Relaxed surfaces of Y3ScO6 (Ibca)

Miller indices refer to the conventional cell with roughly a = 10.4 Å, b = 10.4 Å, c = 10.4 Å. A slab's termination, or an adsorbate's site, needn't be the most stable one. Unless it was free, the lattice is the bulk crystal's, which may come from another functional.

A (111) slab (96 O, 16 Sc and 48 Y atoms), relaxed in r2SCAN:
160
Lattice="14.7209 0 0 7.3421 12.7791 0 0 0 26.5838" pbc="T T F"
O 14.78 2.133 7.754
O 20.2 11.893 7.819
O 9.231 11.819 7.873
O 11.256 2.236 8.025
O 3.792 1.872 8.172
O 7.245 2.223 8.192
O 7.126 8.488 8.216
O 18.61 8.557 8.239
O 9.174 5.234 8.259
O 12.859 5.246 8.282
O 5.801 5.549 8.275
O 12.655 12.108 8.413
Y 14.744 0.07 8.526
Y 9.284 2.996 8.551
Y 5.377 3.345 8.572
O 15.029 10.641 8.644
Sc 11.452 0.255 8.739
Y 1.88 2.874 8.681
Sc 7.596 6.577 8.694
Y 8.882 9.817 8.734
Y 7.324 0.067 8.767
Y 13.143 3.127 8.788
Y 3.837 6.48 8.806
Y 11.052 6.299 8.873
Y 20.204 9.932 8.859
Sc 10.786 12.717 8.885
Y 16.799 9.489 9.023
Y 12.923 10.01 9.049
Sc 14.411 6.24 9.214
O 16.258 7.22 9.191
O 12.864 7.771 9.273
O 9.424 0.778 9.4
O 3.426 4.357 9.505
O 9.458 7.746 9.458
O 15.089 4.307 9.613
O 10.824 10.365 9.64
O 18.274 11.101 9.621
O 12.977 0.993 9.815
O 1.666 1.077 9.818
O 7.39 10.867 9.911
O 5.703 3.265 10.714
O 9.259 3.401 10.738
O 7.311 6.324 10.709
O 3.925 6.68 10.955
O 14.46 12.753 10.992
O 3.975 0.047 11.069
O 11.166 6.045 11.052
O 20.087 9.405 11.148
O 12.674 3.568 11.157
O 16.464 9.473 11.232
O 13.216 9.928 11.243
O 14.469 6.474 11.272
Y 9.053 1.217 11.536
Sc 3.942 4.445 11.549
Y 9.236 7.245 11.608
Y 16.574 7.211 11.595
Y 12.655 7.704 11.619
Y 7.398 4.318 11.737
Y 14.729 4.268 11.811
Y 11.022 10.739 11.785
Y 18.436 10.703 11.807
Sc 15.006 10.887 11.803
Y 2.067 0.962 11.948
Y 5.507 1.374 11.886
Sc 7.092 10.584 11.947
Y 12.945 1.412 11.97
Sc 10.856 4.125 11.97
Y 5.765 7.42 11.967
O 8.973 11.537 12.284
O 20.226 11.963 12.311
O 14.995 2.166 12.376
O 16.824 5.096 12.415
O 3.636 2.594 12.482
O 7.676 8.583 12.497
O 16.707 12.011 12.511
O 10.846 1.98 12.559
O 10.781 8.58 12.56
O 7.478 2.288 12.822
O 5.536 5.207 12.787
O 9.065 5.335 12.807
O 13.071 7.566 13.777
O 16.6 7.694 13.796
O 14.659 10.613 13.762
O 11.355 4.321 14.024
O 11.291 10.92 14.025
O 5.429 0.89 14.073
O 14.461 4.318 14.087
O 18.5 10.307 14.102
O 5.313 7.805 14.169
O 7.142 10.735 14.207
O 1.911 0.938 14.273
O 13.164 1.363 14.3
Sc 15.044 2.317 14.637
Y 16.372 5.481 14.616
Sc 11.281 8.776 14.614
Y 9.191 11.489 14.614
Y 20.069 11.939 14.636
Y 16.63 11.527 14.698
Sc 7.13 2.014 14.78
Y 3.701 2.198 14.777
Y 11.115 2.162 14.798
Y 7.408 8.633 14.773
Y 14.739 8.583 14.846
Y 9.482 5.197 14.965
Y 5.563 5.69 14.988
Y 12.9 5.656 14.975
Sc 18.195 8.456 15.035
Y 13.084 11.684 15.048
O 8.92 2.973 15.341
O 7.668 6.426 15.312
O 5.673 3.427 15.352
O 2.05 3.496 15.436
O 9.462 9.332 15.427
O 10.819 0.074 15.515
O 10.97 6.855 15.532
O 7.676 0.148 15.592
O 18.212 6.221 15.629
O 12.877 9.5 15.846
O 14.826 6.577 15.875
O 16.434 9.636 15.87
O 14.747 2.033 16.673
O 20.47 11.824 16.766
O 9.16 11.908 16.769
O 11.313 2.536 16.944
O 3.862 1.8 16.963
O 7.047 8.594 16.971
O 12.678 5.154 17.125
O 18.711 8.544 17.079
O 12.712 12.123 17.184
O 9.273 5.129 17.311
O 5.878 5.681 17.393
Sc 7.725 6.66 17.37
Y 9.213 2.891 17.535
Y 5.337 3.412 17.561
Sc 11.351 0.184 17.698
Y 1.932 2.969 17.725
Y 11.084 6.601 17.711
Y 7.47 0.055 17.816
Y 13.254 3.084 17.849
Y 18.299 6.421 17.778
Y 8.993 9.774 17.796
Sc 10.685 12.646 17.845
O 7.107 2.26 17.94
Sc 14.541 6.324 17.89
Y 20.256 10.027 17.903
Y 16.759 9.556 18.012
Y 12.852 9.905 18.033
Y 0.05 0.052 18.058
O 9.481 0.792 18.171
O 3.527 4.344 18.345
O 16.335 7.351 18.308
O 9.278 7.655 18.302
O 12.963 7.667 18.325
O 15.01 4.413 18.368
O 14.891 10.678 18.392
O 18.344 11.029 18.412
O 10.88 10.665 18.559
O 12.905 1.082 18.71
O 1.936 1.007 18.765
O 7.356 10.768 18.83

A (011) slab (48 O, 8 Sc and 24 Y atoms), relaxed in r2SCAN with the first 34 atoms held:
80
Lattice="9.0254 0 0 -3.0378 8.4988 0 0 0 28.8354" pbc="T T F"
O 3.745 2.394 11.577
Y 1.476 2.14 11.724
O 6.68 6.09 11.659
Y 4.47 6.389 11.724
O 2.26 6.688 11.789
O 8.232 1.885 11.871
Y -1.363 4.14 11.941
O -0.922 8.465 12.11
Y 1.657 5.192 13.331
O 5.134 0.821 13.435
O 5.219 7.714 13.433
O 3.97 5.018 13.5
Sc 4.281 2.925 13.569
O 6.356 3.338 13.638
Sc -1.751 7.175 13.569
O 2.012 3.021 13.703
O -0.551 5.421 13.705
Y 7.298 1.217 13.807
O -0.815 8.39 15.028
Y 4.286 6.519 15.196
O -0.522 2.289 15.349
O 1.971 6.296 15.266
Y 4.485 0.02 15.413
Y 7.478 4.269 15.413
O 6.453 6.25 15.478
Y 1.646 2.02 15.631
O 3.96 2.242 15.561
O 6.747 0.149 15.799
Y -1.366 7.321 17.02
O 6.482 3.118 17.122
O 3.92 5.518 17.124
O -0.424 5.201 17.189
Sc 7.683 1.364 17.258
Sc 1.651 5.613 17.258
O 5.308 4.187 7.756
O 8.058 2.039 7.908
Y 1.197 2.338 7.97
O 2.592 6.666 7.963
O 3.317 1.783 8.09
Y 7.445 4.254 8.133
Y 1.468 8.423 8.199
Y 4.658 6.187 8.294
O -2.094 6.398 8.294
O 0.743 4.33 8.474
Y 4.619 3.03 9.502
O 0.47 7.346 9.737
O 5.575 0.922 9.764
O 0.896 1.273 9.759
Sc 7.694 1.348 9.848
Sc 1.678 5.579 9.811
O 6.822 3.414 10.015
O 3.727 5.055 9.981
O 4.957 7.758 9.971
Y -1.776 7.563 10.099
O 0.84 4.314 11.334
Y 4.297 0.142 11.544
O 1.965 3.533 17.309
O 0.708 0.837 17.387
Y 4.261 3.366 17.421
O 0.815 7.738 17.423
O 6.878 0.02 18.776
Y 7.287 4.358 18.901
O 6.67 6.587 18.858
O 3.656 1.854 18.991
Y 1.414 2.175 19.175
O -0.776 2.416 19.153
Y 4.427 6.357 19.175
O 2.144 6.105 19.269
Y 1.593 8.386 19.424
O 5.092 4.206 19.477
O 0.915 0.652 20.606
Sc 4.234 2.86 20.632
Y 7.7 0.834 20.653
Sc -1.811 7.189 20.722
O 2.32 3.55 20.848
O -0.961 5.077 20.816
O 0.295 7.463 20.914
O 5.551 1.406 20.999
Y 1.077 5.43 21.036
O 5.116 7.2 21.086

A (111) slab (144 O, 24 Sc and 72 Y atoms), relaxed in r2SCAN with the first 80 atoms held:
240
Lattice="14.7209 0 0 7.3421 12.7791 0 0 0 32.6007" pbc="T T F"
O 14.662 10.585 13.667
O 13.065 7.533 13.778
O 16.599 7.681 13.799
O 11.367 4.336 14.039
O 11.29 10.918 13.997
O 5.4 0.883 14.148
O 14.459 4.323 14.058
O 18.506 10.315 14.051
O 5.313 7.827 14.163
O 1.866 0.953 14.28
O 13.153 1.344 14.295
O 7.158 10.737 14.254
Sc 14.999 2.335 14.599
Y 16.376 5.515 14.619
Sc 11.309 8.725 14.599
Y 9.224 11.504 14.602
Y 16.584 11.504 14.602
Y 20.047 11.905 14.619
Y 3.717 2.196 14.796
Y 11.077 2.196 14.796
Y 7.388 8.585 14.796
Y 14.748 8.585 14.796
Sc 7.156 2.057 14.994
Y 9.45 5.266 14.973
Y 5.552 5.666 14.99
Y 12.913 5.666 14.99
Sc 18.188 8.446 14.994
Y 13.121 11.655 14.973
O 9.002 3.047 15.297
O 5.567 3.439 15.312
O 7.618 6.433 15.339
O 2.034 3.509 15.444
O 9.463 9.343 15.429
O 7.696 0.069 15.535
O 10.991 6.856 15.541
O 10.788 0.056 15.553
O 18.207 6.252 15.596
O 12.898 9.49 15.793
O 16.432 9.638 15.814
O 14.835 6.585 15.925
O 14.681 2.076 16.675
O 20.425 11.803 16.786
O 9.238 11.951 16.808
O 11.308 2.409 17.005
O 18.727 8.606 17.048
O 3.803 1.805 17.059
O 7.099 8.593 17.066
O 12.761 5.153 17.156
O 12.673 12.097 17.171
O 7.176 2.228 17.262
O 9.227 5.223 17.288
O 5.792 5.614 17.304
Sc 11.328 0.215 17.607
Y 1.881 2.995 17.61
Y 9.242 2.995 17.61
Y 5.345 3.396 17.628
Sc 7.638 6.605 17.607
Y 9.016 9.785 17.628
Y 0.046 0.076 17.805
Y 7.406 0.076 17.805
Y 3.717 6.466 17.805
Y 11.077 6.466 17.805
Y 13.139 3.146 17.982
Sc 14.517 6.326 18.002
Y 16.81 9.536 17.982
Y 12.913 9.936 17.999
Y 20.273 9.936 17.999
Sc 10.827 12.716 18.002
O 16.363 7.317 18.305
O 12.928 7.709 18.321
O 14.979 10.703 18.347
O 9.482 0.834 18.438
O 15.056 4.338 18.543
O 9.394 7.779 18.453
O 18.352 11.126 18.55
O 3.428 4.326 18.561
O 10.847 10.522 18.604
O 12.916 0.981 18.801
O 1.729 1.128 18.823
O 7.474 10.855 18.934
O 14.782 2.129 7.758
O 20.21 11.896 7.818
O 9.235 11.828 7.874
O 11.254 2.23 8.028
O 3.799 1.869 8.18
O 7.248 2.233 8.21
O 7.137 8.483 8.207
O 18.625 8.545 8.226
O 9.175 5.231 8.262
O 12.86 5.239 8.272
O 5.807 5.542 8.279
O 12.659 12.096 8.382
Y 14.748 0.07 8.535
Y 9.286 2.994 8.576
Y 5.38 3.343 8.6
Sc 11.449 0.254 8.74
Y 1.886 2.871 8.68
Sc 7.599 6.569 8.697
Y 8.887 9.818 8.72
Y 7.306 0.092 8.808
Y 13.142 3.122 8.788
Y 3.847 6.47 8.8
Y 20.217 9.926 8.844
O 15.027 10.661 8.843
Y 11.052 6.293 8.863
Sc 10.795 12.716 8.89
Y 16.815 9.471 9.017
Y 12.907 10.004 9.041
Sc 14.413 6.235 9.199
O 16.263 7.211 9.17
O 12.865 7.766 9.257
O 9.419 0.784 9.426
O 9.472 7.753 9.449
O 3.429 4.351 9.513
O 15.09 4.306 9.603
O 10.82 10.381 9.631
O 18.281 11.088 9.589
O 12.973 0.987 9.819
O 1.67 1.081 9.828
O 7.405 10.86 9.915
O 5.704 3.255 10.743
O 7.318 6.324 10.71
O 9.258 3.408 10.761
O 3.929 6.684 10.946
O 7.095 0.002 11.015
O 11.17 6.044 11.042
O 3.988 0.057 11.089
O 20.109 9.403 11.131
O 12.668 3.566 11.157
O 16.505 9.444 11.218
O 13.198 9.914 11.229
O 14.473 6.477 11.257
Y 9.025 1.242 11.576
Sc 3.949 4.444 11.562
Y 9.236 7.248 11.599
Y 16.582 7.198 11.581
Y 12.654 7.693 11.605
Sc 15.015 10.874 11.69
Y 7.395 4.307 11.789
Y 14.727 4.273 11.8
Y 11.025 10.741 11.777
Y 18.451 10.701 11.773
Y 2.074 0.972 11.955
Y 5.523 1.388 11.969
Y 12.934 1.411 11.972
Sc 10.853 4.142 11.986
Y 5.771 7.417 11.964
Sc 7.105 10.577 11.951
O 8.975 11.542 12.296
O 20.242 11.954 12.314
O 14.983 2.169 12.375
O 16.823 5.097 12.412
O 16.712 11.997 12.44
O 3.632 2.597 12.522
O 7.682 8.581 12.525
O 10.841 1.976 12.581
O 10.79 8.57 12.555
O 5.528 5.223 12.766
O 9.079 5.36 12.801
O 7.471 2.3 12.897
O 7.323 6.361 19.704
O 5.716 3.301 19.8
O 9.266 3.438 19.835
O 4.004 0.092 20.045
O 3.953 6.685 20.019
O 7.112 0.08 20.076
O 11.162 6.064 20.079
O 12.692 3.565 20.189
O 14.532 6.493 20.226
O 5.425 9.444 20.161
O 16.615 9.487 20.287
O 13.161 9.898 20.305
Y 9.024 1.244 20.637
Sc 3.941 4.52 20.615
Y 9.271 7.273 20.632
Y 16.582 7.251 20.629
Y 12.721 7.69 20.646
Sc 15.031 10.863 20.65
Y 7.399 4.355 20.812
Y 14.789 4.389 20.801
Y 11.112 10.7 20.823
Y 18.407 10.74 20.828
Sc 7.122 10.566 20.911
Y 2.141 0.968 20.995
Y 5.559 1.413 21.001
Y 12.933 1.463 21.02
Sc 10.846 4.218 21.038
Y 5.77 7.42 21.025
O 15.043 2.185 21.343
O 16.848 5.095 21.443
O 8.938 11.526 21.372
O 20.352 11.996 21.383
O 10.807 8.604 21.512
O 16.749 12.037 21.47
O 3.625 2.617 21.559
O 7.7 8.659 21.586
O 10.866 1.977 21.655
O 5.536 5.254 21.84
O 7.476 2.338 21.89
O 9.091 5.406 21.857
O 14.731 10.58 22.686
O 13.125 7.581 22.773
O 16.542 7.674 22.782
O 14.425 4.355 22.998
O 18.576 10.353 23.012
O 11.316 11.059 22.97
O 11.365 4.31 23.087
O 5.323 0.908 23.152
O 5.375 7.878 23.174
O 1.929 0.895 23.344
O 13.253 1.45 23.43
Sc 15.102 2.426 23.402
Y 9.23 11.437 23.56
Y 20.042 11.969 23.583
Y 3.742 2.368 23.737
Sc 11.341 8.725 23.71
Y 10.948 2.192 23.801
Y 16.373 5.539 23.813
Y 7.488 8.569 23.793
O 7.109 10.779 23.757
Y 16.64 11.515 23.757
Sc 7.196 2.092 23.904
Y 12.909 5.79 23.92
Sc 18.066 8.407 23.861
Y 13.249 11.623 23.881
Y 9.415 5.319 24
Y 5.508 5.668 24.025
Y 14.767 8.592 24.066
O 9.477 9.344 24.219
O 8.988 3.119 24.322
O 5.619 3.431 24.338
O 16.656 3.423 24.329
O 10.89 0.116 24.374
O 7.658 0.178 24.394
O 7.546 6.428 24.391
O 10.995 6.792 24.421
O 18.261 6.431 24.573
O 12.901 9.613 24.727
O 14.733 6.533 24.843
O 16.648 9.544 24.782
